Relaxed structures from a DFT study of interstitial O at the coincidence interface of Al3Sc(111) with N-terminated WC-type TaN(0001)

They can include metastable forms and reference structures, such as a clean host or a free molecule. Learned potentials proposed many of the starting structures, and made any amorphous part.

A slab (Al54N48OSc18Ta36), relaxed in r2SCAN with the first 36 atoms held:
157
Lattice="8.6688 5.0049 0 -8.6688 5.0049 0 0 0 34.59" pbc="T T F"
Ta 0 1.662 13.432
Ta -7.229 4.173 13.432
Ta -4.33 4.173 13.432
Ta -1.45 4.173 13.432
Ta 1.45 4.173 13.432
Ta 4.33 4.173 13.432
Ta 7.229 4.173 13.432
Ta -5.779 6.672 13.426
Ta -2.89 6.667 13.432
Ta 0 6.672 13.426
Ta 2.89 6.667 13.432
Ta 5.779 6.672 13.426
N -5.779 3.336 14.796
N 0 3.336 14.796
N 5.779 3.336 14.796
N -1.489 0.859 14.867
N 1.489 0.859 14.867
N -2.89 3.285 14.867
N 2.89 3.285 14.867
N -4.378 5.864 14.867
N -1.401 5.864 14.867
N 1.401 5.864 14.867
N 4.379 5.864 14.867
N 0 8.29 14.867
Al -4.363 2.518 16.003
Al -1.417 2.518 16.003
Al 1.417 2.518 16.003
Al 4.362 2.518 16.003
Al -5.779 4.972 16.003
Al 0 4.972 16.003
Al 5.779 4.972 16.003
Al -1.473 7.523 16.003
Al 1.473 7.523 16.003
Sc 0 -0.001 16.244
Sc -2.89 5.004 16.244
Sc 2.89 5.004 16.244
N -1.448 0.842 6.5
N 1.441 0.842 6.499
N -5.783 3.344 6.499
N -2.893 3.344 6.499
N -0.004 3.344 6.499
N 2.886 3.344 6.499
N 5.776 3.344 6.499
N -4.338 5.847 6.499
N -1.448 5.847 6.499
N 1.441 5.847 6.5
N 4.331 5.847 6.499
N -0.004 8.349 6.499
Ta -2.889 1.667 7.559
Ta 0.001 1.667 7.557
Ta -4.333 4.169 7.557
Ta -1.444 4.169 7.557
Ta 1.446 4.169 7.557
Ta 4.335 4.169 7.557
Ta -5.778 6.672 7.559
Ta -2.889 6.672 7.557
Ta 0.001 6.672 7.559
Ta 2.891 6.672 7.557
Ta -1.444 9.174 7.557
Ta 1.446 9.174 7.557
N -2.889 3.334 9.134
N 0.001 3.334 9.134
N 2.891 3.334 9.134
N -7.223 5.837 9.134
N -4.333 5.837 9.134
N -1.444 5.837 9.134
N 1.446 5.837 9.135
N 4.335 5.837 9.134
N 7.225 5.837 9.135
N -2.888 8.339 9.134
N 0.001 8.339 9.134
N 2.891 8.339 9.134
Ta -2.89 1.667 10.534
Ta 0 1.668 10.534
Ta 2.89 1.667 10.534
Ta -7.224 4.17 10.534
Ta -4.334 4.17 10.534
Ta -1.445 4.17 10.534
Ta 1.445 4.17 10.534
Ta 4.335 4.17 10.534
Ta 7.224 4.17 10.534
Ta -2.889 6.673 10.534
Ta 0 6.672 10.535
Ta 2.89 6.673 10.534
N -1.442 0.832 11.995
N -5.779 3.336 11.99
N -2.889 3.338 11.995
N 0 3.336 11.99
N 2.89 3.338 11.996
N -7.226 5.837 11.995
N -4.332 5.837 11.995
N -1.447 5.837 11.996
N 1.448 5.837 11.996
N 4.332 5.837 11.995
N -2.889 8.341 11.99
N 0 8.343 11.996
Sc 0 3.334 18.417
Sc -2.89 8.339 18.415
Sc 2.89 8.34 18.415
Al 1.469 0.847 18.528
Al -2.891 3.301 18.523
Al 2.888 3.301 18.523
Al -4.358 5.852 18.53
Al -1.42 5.853 18.528
Al 1.42 5.852 18.529
Al 4.355 5.851 18.531
Al 7.199 5.852 18.53
Al -0.001 8.306 18.524
Al -0.002 1.676 20.866
Sc 2.888 1.669 20.867
Al -7.22 4.168 20.861
Al -4.342 4.166 20.86
Al -1.442 4.166 20.863
Al 1.44 4.167 20.857
Al 4.338 4.166 20.862
Al 7.216 4.167 20.86
Al -2.889 6.681 20.864
Sc -0.001 6.673 20.867
Al 2.888 6.681 20.865
Sc 5.777 6.673 20.871
Al -1.448 2.503 23.239
Al 1.438 2.506 23.224
Al -5.783 5.001 23.23
Sc -2.894 4.998 23.241
Al -0.002 5.001 23.226
Sc 2.887 5.008 23.236
Al 5.773 5.003 23.242
Sc 8.658 5.01 23.241
Al -4.33 7.509 23.227
Al -1.453 7.51 23.227
Al 1.446 7.514 23.227
Al 4.329 7.507 23.238
Al 1.413 0.838 25.604
Sc 0.019 3.354 25.566
Al 2.903 3.374 25.622
Al -4.322 5.815 25.628
Al -1.465 5.818 25.605
Al 1.478 5.841 25.626
Sc -2.895 8.312 25.565
Al -0.02 8.375 25.623
Sc 2.856 8.359 25.565
Al -1.43 0.827 25.681
Al -2.894 3.363 25.675
Al 4.311 5.831 25.658
Sc 2.867 1.684 27.895
Sc -0.009 6.662 27.893
Sc -2.869 1.693 28.029
Al -4.398 4.197 28.04
Al 1.525 4.227 28.009
Al -1.459 9.125 28.039
Al 4.311 4.174 28.113
Al -2.905 6.614 28.108
Al 2.871 6.668 28.117
Al 1.373 9.211 28.107
Al 0.046 1.644 28.151
Al -1.461 4.24 28.154
O -1.294 2.602 28.931

A slab (Al54N48OSc18Ta36), relaxed in r2SCAN with the first 36 atoms held:
157
Lattice="8.6688 5.0049 0 -8.6688 5.0049 0 0 0 34.59" pbc="T T F"
Ta 0 1.662 13.432
Ta -7.229 4.173 13.432
Ta -4.33 4.173 13.432
Ta -1.45 4.173 13.432
Ta 1.45 4.173 13.432
Ta 4.33 4.173 13.432
Ta 7.229 4.173 13.432
Ta -5.779 6.672 13.426
Ta -2.89 6.667 13.432
Ta 0 6.672 13.426
Ta 2.89 6.667 13.432
Ta 5.779 6.672 13.426
N -5.779 3.336 14.796
N 0 3.336 14.796
N 5.779 3.336 14.796
N -1.489 0.859 14.867
N 1.489 0.859 14.867
N -2.89 3.285 14.867
N 2.89 3.285 14.867
N -4.378 5.864 14.867
N -1.401 5.864 14.867
N 1.401 5.864 14.867
N 4.379 5.864 14.867
N 0 8.29 14.867
Al -4.363 2.518 16.003
Al -1.417 2.518 16.003
Al 1.417 2.518 16.003
Al 4.362 2.518 16.003
Al -5.779 4.972 16.003
Al 0 4.972 16.003
Al 5.779 4.972 16.003
Al -1.473 7.523 16.003
Al 1.473 7.523 16.003
Sc 0 -0.001 16.244
Sc -2.89 5.004 16.244
Sc 2.89 5.004 16.244
N -1.448 0.842 6.499
N 1.442 0.842 6.499
N -5.783 3.344 6.499
N -2.893 3.344 6.499
N -0.003 3.344 6.499
N 2.886 3.344 6.499
N 5.776 3.344 6.499
N -4.338 5.847 6.499
N -1.448 5.847 6.499
N 1.441 5.847 6.499
N 4.331 5.847 6.499
N -0.004 8.349 6.499
Ta -2.889 1.667 7.559
Ta 0.001 1.667 7.557
Ta -7.223 4.169 7.557
Ta -4.333 4.169 7.557
Ta -1.444 4.169 7.557
Ta 1.446 4.169 7.557
Ta 4.335 4.169 7.557
Ta -5.778 6.672 7.559
Ta -2.889 6.671 7.557
Ta 0.001 6.672 7.559
Ta 2.891 6.671 7.557
Ta -1.444 9.174 7.557
N -2.889 3.334 9.134
N 0.001 3.334 9.134
N 2.891 3.334 9.134
N -7.223 5.837 9.134
N -4.333 5.837 9.134
N -1.444 5.837 9.134
N 1.446 5.837 9.134
N 4.335 5.837 9.134
N 7.225 5.837 9.134
N -2.888 8.339 9.134
N 0.001 8.339 9.134
N 2.891 8.339 9.134
Ta -2.89 1.667 10.534
Ta 0 1.668 10.534
Ta 2.89 1.667 10.534
Ta -7.224 4.17 10.534
Ta -4.334 4.17 10.534
Ta -1.445 4.17 10.534
Ta 1.445 4.17 10.534
Ta 4.335 4.17 10.534
Ta 7.224 4.17 10.534
Ta -2.889 6.673 10.534
Ta 0 6.672 10.534
Ta 2.89 6.673 10.534
N -1.442 0.832 11.995
N -5.779 3.336 11.99
N -2.889 3.338 11.995
N 0 3.336 11.99
N 2.89 3.338 11.995
N -7.226 5.837 11.995
N -4.332 5.837 11.995
N -1.447 5.837 11.995
N 1.448 5.837 11.995
N 4.332 5.837 11.995
N -2.889 8.341 11.99
N 0 8.343 11.996
Sc -5.779 3.337 18.417
Sc 0.002 3.335 18.416
Sc -2.89 8.339 18.417
Al -1.468 0.847 18.529
Al 1.47 0.851 18.525
Al -2.889 3.303 18.524
Al 2.889 3.303 18.523
Al -4.357 5.853 18.528
Al -1.418 5.854 18.525
Al 1.423 5.853 18.529
Al 4.361 5.856 18.525
Al -0.001 8.307 18.522
Al -0.004 1.676 20.862
Sc 2.887 1.67 20.864
Al -7.222 4.169 20.856
Al -4.341 4.17 20.858
Al -1.437 4.166 20.861
Al 1.437 4.171 20.861
Al 4.336 4.17 20.856
Al 7.214 4.165 20.861
Al -2.892 6.68 20.86
Sc 0.001 6.676 20.869
Al 2.891 6.685 20.863
Sc 5.778 6.672 20.87
Al -4.339 2.513 23.235
Al -1.437 2.503 23.232
Al 1.438 2.508 23.23
Al 4.334 2.51 23.225
Al -5.786 5.004 23.228
Sc -2.885 5.004 23.223
Al 0.004 5.002 23.235
Sc 2.887 5.017 23.23
Al 5.773 4.998 23.244
Sc 8.658 5.003 23.227
Al -1.458 7.508 23.235
Al 1.449 7.518 23.242
Al -4.342 5.845 25.534
Al 1.401 0.826 25.618
Sc 0.008 3.335 25.574
Sc 5.746 3.321 25.604
Sc -5.779 3.374 25.604
Al -2.876 3.378 25.628
Al 2.876 3.382 25.614
Al -1.472 5.811 25.635
Al 1.48 5.834 25.637
Al 7.25 5.815 25.637
Al 4.309 5.857 25.631
Al -0.025 8.357 25.627
Sc -2.86 1.678 27.914
Sc -5.721 6.648 27.938
Sc 0.014 6.654 27.915
Al 4.273 4.276 27.995
Al 1.325 9.186 27.992
Al 0.011 1.637 28.126
Al -4.232 4.075 28.142
Al -1.359 4.13 28.11
Al 1.484 4.185 28.128
Al -2.747 6.642 28.142
Al 2.907 6.685 28.13
Al -1.442 9.166 28.132
O -4.161 5.746 28.859

A slab (Al54N48OSc18Ta36), relaxed in r2SCAN with the first 36 atoms held:
157
Lattice="8.6688 5.0049 0 -8.6688 5.0049 0 0 0 34.59" pbc="T T F"
Ta 0 1.662 13.432
Ta -7.229 4.173 13.432
Ta -4.33 4.173 13.432
Ta -1.45 4.173 13.432
Ta 1.45 4.173 13.432
Ta 4.33 4.173 13.432
Ta 7.229 4.173 13.432
Ta -5.779 6.672 13.426
Ta -2.89 6.667 13.432
Ta 0 6.672 13.426
Ta 2.89 6.667 13.432
Ta 5.779 6.672 13.426
N -5.779 3.336 14.796
N 0 3.336 14.796
N 5.779 3.336 14.796
N -1.489 0.859 14.867
N 1.489 0.859 14.867
N -2.89 3.285 14.867
N 2.89 3.285 14.867
N -4.378 5.864 14.867
N -1.401 5.864 14.867
N 1.401 5.864 14.867
N 4.379 5.864 14.867
N 0 8.29 14.867
Al -4.363 2.518 16.003
Al -1.417 2.518 16.003
Al 1.417 2.518 16.003
Al 4.362 2.518 16.003
Al -5.779 4.972 16.003
Al 0 4.972 16.003
Al 5.779 4.972 16.003
Al -1.473 7.523 16.003
Al 1.473 7.523 16.003
Sc 0 -0.001 16.244
Sc -2.89 5.004 16.244
Sc 2.89 5.004 16.244
O -4.333 5.842 5.12
N -4.334 5.84 6.342
N -1.446 0.839 6.505
N 0.018 3.329 6.503
N 2.913 3.323 6.491
N 5.755 3.326 6.489
N -5.779 3.367 6.489
N -2.891 3.367 6.49
N -7.198 5.829 6.491
N -1.472 5.829 6.49
N 1.443 5.844 6.505
N 4.334 5.862 6.503
N -0.019 8.335 6.503
Ta -1.439 4.167 7.538
Ta 4.335 4.177 7.539
Ta 1.44 9.171 7.539
Ta -2.891 1.674 7.561
Ta 0.008 1.664 7.56
Ta 2.849 1.692 7.595
Ta -4.334 4.12 7.594
Ta 1.45 4.163 7.56
Ta -2.847 6.698 7.593
Ta -0.006 6.67 7.561
Ta 2.893 6.678 7.561
Ta -1.449 9.169 7.561
N -1.443 0.832 9.135
N 1.44 0.839 9.137
N -2.892 3.328 9.136
N -0.003 3.337 9.139
N 2.882 3.336 9.137
N -4.333 5.837 9.072
N -1.439 5.843 9.136
N 1.445 5.837 9.136
N 4.335 5.832 9.139
N -2.879 8.34 9.137
N 0.005 8.342 9.139
N 2.894 8.332 9.136
Ta -0.001 1.669 10.536
Ta -7.222 4.171 10.532
Ta -4.334 4.172 10.531
Ta -1.446 4.171 10.532
Ta 1.443 4.17 10.536
Ta 4.335 4.168 10.532
Ta -5.777 6.671 10.532
Ta -2.891 6.671 10.531
Ta 0.002 6.674 10.537
Ta 2.89 6.67 10.536
Ta 5.779 6.67 10.537
Ta -1.442 9.175 10.536
N -1.442 0.832 11.997
N 1.444 0.833 11.994
N -5.777 3.336 11.989
N -2.891 3.339 11.994
N -0.001 3.337 11.99
N 2.89 3.337 11.994
N -4.332 5.837 11.994
N -1.448 5.838 11.994
N 1.448 5.837 11.997
N 4.333 5.835 11.995
N -2.889 8.339 11.989
N 0.002 8.344 11.995
Sc 0 3.335 18.416
Sc -2.889 8.34 18.416
Sc 2.89 8.34 18.416
Al -1.468 0.848 18.531
Al 1.47 0.849 18.529
Al -2.89 3.303 18.525
Al 2.889 3.303 18.525
Al -4.358 5.853 18.531
Al -1.42 5.854 18.529
Al 1.421 5.853 18.531
Al 4.359 5.854 18.529
Al -0.001 8.308 18.525
Sc -2.891 1.67 20.868
Al -0.001 1.678 20.866
Sc 2.888 1.669 20.868
Al -7.22 4.168 20.864
Al -4.342 4.167 20.864
Al -1.441 4.168 20.864
Al 1.437 4.167 20.864
Al 4.338 4.168 20.864
Al 7.216 4.167 20.864
Al -2.89 6.683 20.866
Sc -0.001 6.674 20.868
Al 2.889 6.683 20.866
Sc -0.003 0.004 23.239
Al -4.341 2.507 23.234
Al -1.442 2.508 23.234
Al 1.439 2.507 23.234
Al 4.337 2.508 23.234
Al -5.782 5.004 23.237
Sc -2.893 5.009 23.24
Al -0.002 5.004 23.237
Sc 2.887 5.009 23.24
Al 5.777 5.004 23.237
Al -1.451 7.512 23.234
Al 1.447 7.513 23.234
Al -1.424 0.825 25.641
Al 1.414 0.825 25.641
Sc -5.784 3.342 25.572
Sc -0.005 3.343 25.572
Sc 5.774 3.342 25.572
Al -2.894 3.374 25.636
Al 2.885 3.374 25.636
Al -4.313 5.83 25.641
Al -1.475 5.83 25.641
Al 1.466 5.83 25.641
Al 4.304 5.83 25.641
Al -0.005 8.379 25.636
Sc -2.896 1.68 27.923
Sc 2.883 1.68 27.923
Sc -0.006 6.685 27.924
Al -0.006 1.651 28.09
Al -7.256 4.197 28.085
Al -4.316 4.196 28.091
Al -1.476 4.197 28.085
Al 1.463 4.196 28.091
Al 4.303 4.197 28.085
Al 7.242 4.196 28.091
Al -2.895 6.656 28.09
Al 2.884 6.656 28.09

A slab (Al54N48OSc18Ta36), relaxed in r2SCAN with the first 36 atoms held:
157
Lattice="8.6688 5.0049 0 -8.6688 5.0049 0 0 0 34.59" pbc="T T F"
Ta 0 1.662 13.432
Ta -7.229 4.173 13.432
Ta -4.33 4.173 13.432
Ta -1.45 4.173 13.432
Ta 1.45 4.173 13.432
Ta 4.33 4.173 13.432
Ta 7.229 4.173 13.432
Ta -5.779 6.672 13.426
Ta -2.89 6.667 13.432
Ta 0 6.672 13.426
Ta 2.89 6.667 13.432
Ta 5.779 6.672 13.426
N -5.779 3.336 14.796
N 0 3.336 14.796
N 5.779 3.336 14.796
N -1.489 0.859 14.867
N 1.489 0.859 14.867
N -2.89 3.285 14.867
N 2.89 3.285 14.867
N -4.378 5.864 14.867
N -1.401 5.864 14.867
N 1.401 5.864 14.867
N 4.379 5.864 14.867
N 0 8.29 14.867
Al -4.363 2.518 16.003
Al -1.417 2.518 16.003
Al 1.417 2.518 16.003
Al 4.362 2.518 16.003
Al -5.779 4.972 16.003
Al 0 4.972 16.003
Al 5.779 4.972 16.003
Al -1.473 7.523 16.003
Al 1.473 7.523 16.003
Sc 0 -0.001 16.244
Sc -2.89 5.004 16.244
Sc 2.89 5.004 16.244
O -1.448 0.842 5.121
N -1.445 0.835 6.344
N 1.417 0.825 6.49
N -5.762 3.33 6.503
N -2.867 3.324 6.491
N -0.025 3.325 6.49
N 2.87 3.331 6.504
N 5.78 3.368 6.49
N -4.336 5.844 6.505
N 1.443 5.844 6.505
N 4.359 5.829 6.49
N -1.446 5.862 6.503
N -0.002 8.373 6.49
Ta -7.219 4.167 7.538
Ta -1.445 4.177 7.539
Ta 4.33 4.166 7.539
Ta -2.931 1.692 7.595
Ta 0.042 1.693 7.594
Ta 2.883 1.665 7.561
Ta -4.33 4.164 7.561
Ta 1.44 4.164 7.561
Ta -2.886 6.679 7.561
Ta -0.001 6.68 7.562
Ta 2.897 6.669 7.56
Ta -1.445 9.126 7.595
N -1.444 0.833 9.072
N 1.45 0.839 9.136
N -5.782 3.337 9.139
N -2.898 3.336 9.137
N 0.01 3.336 9.137
N 2.894 3.337 9.139
N -4.334 5.837 9.135
N -1.445 5.832 9.139
N 1.446 5.837 9.135
N 4.33 5.844 9.136
N -2.885 8.332 9.136
N -0.002 8.332 9.136
Ta -2.888 1.667 10.532
Ta -0.002 1.667 10.531
Ta 2.891 1.669 10.537
Ta -7.225 4.171 10.532
Ta -4.337 4.171 10.536
Ta -1.445 4.168 10.532
Ta 1.447 4.17 10.536
Ta 4.336 4.171 10.532
Ta 7.224 4.172 10.531
Ta -2.889 6.67 10.536
Ta -0.001 6.67 10.537
Ta 2.888 6.674 10.536
N -1.442 0.832 11.994
N 1.441 0.833 11.994
N -5.78 3.336 11.99
N -2.89 3.337 11.994
N 0 3.334 11.989
N 2.891 3.339 11.995
N -4.332 5.837 11.997
N -1.447 5.835 11.995
N 1.448 5.837 11.997
N 4.334 5.838 11.994
N -2.888 8.341 11.989
N -0.001 8.344 11.994
Sc 0 3.334 18.416
Sc -2.889 8.339 18.416
Sc 2.89 8.339 18.416
Al -1.468 0.848 18.531
Al 1.47 0.849 18.529
Al -2.89 3.303 18.525
Al 2.889 3.303 18.525
Al -4.358 5.853 18.531
Al -1.42 5.854 18.529
Al 1.421 5.853 18.531
Al 4.359 5.854 18.529
Al -0.001 8.308 18.525
Sc -2.891 1.669 20.868
Al -0.001 1.678 20.866
Sc 2.888 1.669 20.868
Al -4.343 4.167 20.864
Al -1.441 4.167 20.864
Al 1.437 4.167 20.864
Al 4.338 4.167 20.864
Al 7.216 4.167 20.864
Al -2.891 6.683 20.866
Sc -0.001 6.674 20.868
Al 2.889 6.683 20.866
Al 1.448 9.172 20.864
Sc -0.004 0.004 23.24
Al -4.341 2.507 23.233
Al -1.443 2.507 23.234
Al 1.438 2.507 23.233
Al 4.336 2.507 23.233
Al -5.782 5.003 23.237
Sc -2.893 5.008 23.239
Al -0.003 5.003 23.237
Sc 2.886 5.008 23.239
Al 5.776 5.003 23.237
Al -1.452 7.512 23.233
Al 1.447 7.512 23.234
Al -1.425 0.825 25.641
Al 1.413 0.824 25.641
Sc -5.785 3.342 25.572
Sc -0.006 3.342 25.572
Sc 5.773 3.342 25.572
Al -2.895 3.373 25.636
Al 2.884 3.373 25.636
Al -4.314 5.83 25.641
Al -1.476 5.829 25.641
Al 1.465 5.83 25.641
Al 4.303 5.83 25.641
Al -0.005 8.378 25.637
Sc -2.897 1.68 27.924
Sc 2.883 1.68 27.924
Sc -0.007 6.684 27.923
Al -0.006 1.651 28.089
Al -7.257 4.196 28.085
Al -4.317 4.196 28.09
Al -1.477 4.197 28.085
Al 1.462 4.196 28.091
Al 4.302 4.196 28.084
Al 7.242 4.196 28.091
Al -2.896 6.656 28.089
Al 2.883 6.656 28.089

A slab (Al54N48OSc18Ta36), relaxed in r2SCAN with the first 36 atoms held:
157
Lattice="8.6688 5.0049 0 -8.6688 5.0049 0 0 0 34.59" pbc="T T F"
Ta 0 1.662 13.432
Ta -7.229 4.173 13.432
Ta -4.33 4.173 13.432
Ta -1.45 4.173 13.432
Ta 1.45 4.173 13.432
Ta 4.33 4.173 13.432
Ta 7.229 4.173 13.432
Ta -5.779 6.672 13.426
Ta -2.89 6.667 13.432
Ta 0 6.672 13.426
Ta 2.89 6.667 13.432
Ta 5.779 6.672 13.426
N -5.779 3.336 14.796
N 0 3.336 14.796
N 5.779 3.336 14.796
N -1.489 0.859 14.867
N 1.489 0.859 14.867
N -2.89 3.285 14.867
N 2.89 3.285 14.867
N -4.378 5.864 14.867
N -1.401 5.864 14.867
N 1.401 5.864 14.867
N 4.379 5.864 14.867
N 0 8.29 14.867
Al -4.363 2.518 16.003
Al -1.417 2.518 16.003
Al 1.417 2.518 16.003
Al 4.362 2.518 16.003
Al -5.779 4.972 16.003
Al 0 4.972 16.003
Al 5.779 4.972 16.003
Al -1.473 7.523 16.003
Al 1.473 7.523 16.003
Sc 0 -0.001 16.244
Sc -2.89 5.004 16.244
Sc 2.89 5.004 16.244
O 0.001 1.667 3.749
Ta -0.002 1.668 5.478
N -0.001 3.415 6.374
N -7.159 5.802 6.378
N 7.154 5.8 6.375
N -2.854 3.315 6.524
N 2.851 3.316 6.523
N 5.801 3.349 6.548
N -1.445 5.812 6.548
N 1.443 5.813 6.548
N -4.359 5.852 6.55
N 4.356 5.85 6.548
N -0.001 8.381 6.523
N 2.865 8.354 6.548
Ta -4.297 4.147 7.575
Ta -1.382 4.142 7.58
Ta 1.38 4.142 7.579
Ta 4.295 4.146 7.574
Ta -7.216 4.241 7.58
Ta 7.215 4.241 7.579
Ta -5.835 6.631 7.583
Ta 5.832 6.631 7.582
Ta -2.89 6.672 7.575
Ta -0.001 6.718 7.575
Ta 2.889 6.672 7.575
N -5.764 3.328 9.149
N -2.882 3.331 9.131
N 2.882 3.33 9.131
N 5.765 3.328 9.148
N -4.32 5.829 9.149
N 4.32 5.829 9.149
N -1.445 5.854 9.149
N 1.445 5.854 9.148
N 0 8.349 9.131
N 0 3.434 9.153
N -7.138 5.787 9.155
N 7.138 5.788 9.154
Ta 0 1.668 10.418
Ta -7.215 4.172 10.54
Ta -4.328 4.166 10.547
Ta -1.438 4.177 10.54
Ta 1.438 4.177 10.54
Ta 4.328 4.166 10.546
Ta 7.214 4.172 10.54
Ta -5.776 6.663 10.541
Ta -2.89 6.673 10.545
Ta 0 6.68 10.547
Ta 2.889 6.673 10.545
Ta 5.776 6.663 10.541
N -1.436 0.836 11.983
N 1.436 0.836 11.983
N -5.777 3.336 11.997
N -2.887 3.337 12.004
N 0 3.328 11.978
N 2.887 3.337 12.004
N 5.777 3.337 11.997
N -4.332 5.834 12.002
N -1.445 5.838 12.002
N 1.446 5.838 12.002
N 4.332 5.834 12.002
N 0 8.346 12.004
Sc 0 3.335 18.418
Sc -2.889 8.34 18.418
Sc 2.89 8.34 18.418
Al -1.468 0.849 18.532
Al 1.47 0.849 18.53
Al -2.89 3.303 18.526
Al 2.889 3.303 18.526
Al -4.358 5.854 18.532
Al -1.419 5.854 18.53
Al 1.421 5.854 18.532
Al 4.36 5.854 18.53
Al -0.001 8.308 18.526
Sc -2.891 1.67 20.87
Al -0.001 1.679 20.867
Sc 2.889 1.67 20.87
Al -7.22 4.168 20.865
Al -4.342 4.167 20.866
Al -1.441 4.168 20.865
Al 1.437 4.167 20.866
Al 4.339 4.168 20.865
Al 7.216 4.167 20.866
Al -2.89 6.684 20.867
Sc -0.001 6.675 20.87
Al 2.889 6.684 20.867
Sc -0.003 0.004 23.24
Al -4.341 2.508 23.235
Al -1.442 2.508 23.235
Al 1.439 2.508 23.235
Al 4.337 2.508 23.235
Al -5.782 5.004 23.238
Sc -2.893 5.009 23.24
Al -0.002 5.004 23.238
Sc 2.887 5.009 23.24
Al 5.777 5.004 23.238
Al -1.451 7.513 23.235
Al 1.447 7.513 23.235
Al -1.424 0.825 25.642
Al 1.414 0.825 25.642
Sc -5.784 3.343 25.573
Sc -0.005 3.343 25.573
Sc 5.774 3.343 25.573
Al -2.894 3.374 25.637
Al 2.885 3.374 25.637
Al -4.313 5.83 25.642
Al -1.475 5.83 25.642
Al 1.466 5.83 25.642
Al 4.304 5.83 25.642
Al -0.004 8.379 25.637
Sc -2.896 1.68 27.924
Sc 2.884 1.68 27.924
Sc -0.006 6.685 27.924
Al -0.006 1.651 28.091
Al -7.256 4.197 28.086
Al -4.316 4.196 28.092
Al -1.476 4.197 28.086
Al 1.463 4.196 28.092
Al 4.303 4.197 28.086
Al 7.243 4.196 28.092
Al -2.895 6.656 28.091
Al 2.884 6.656 28.091
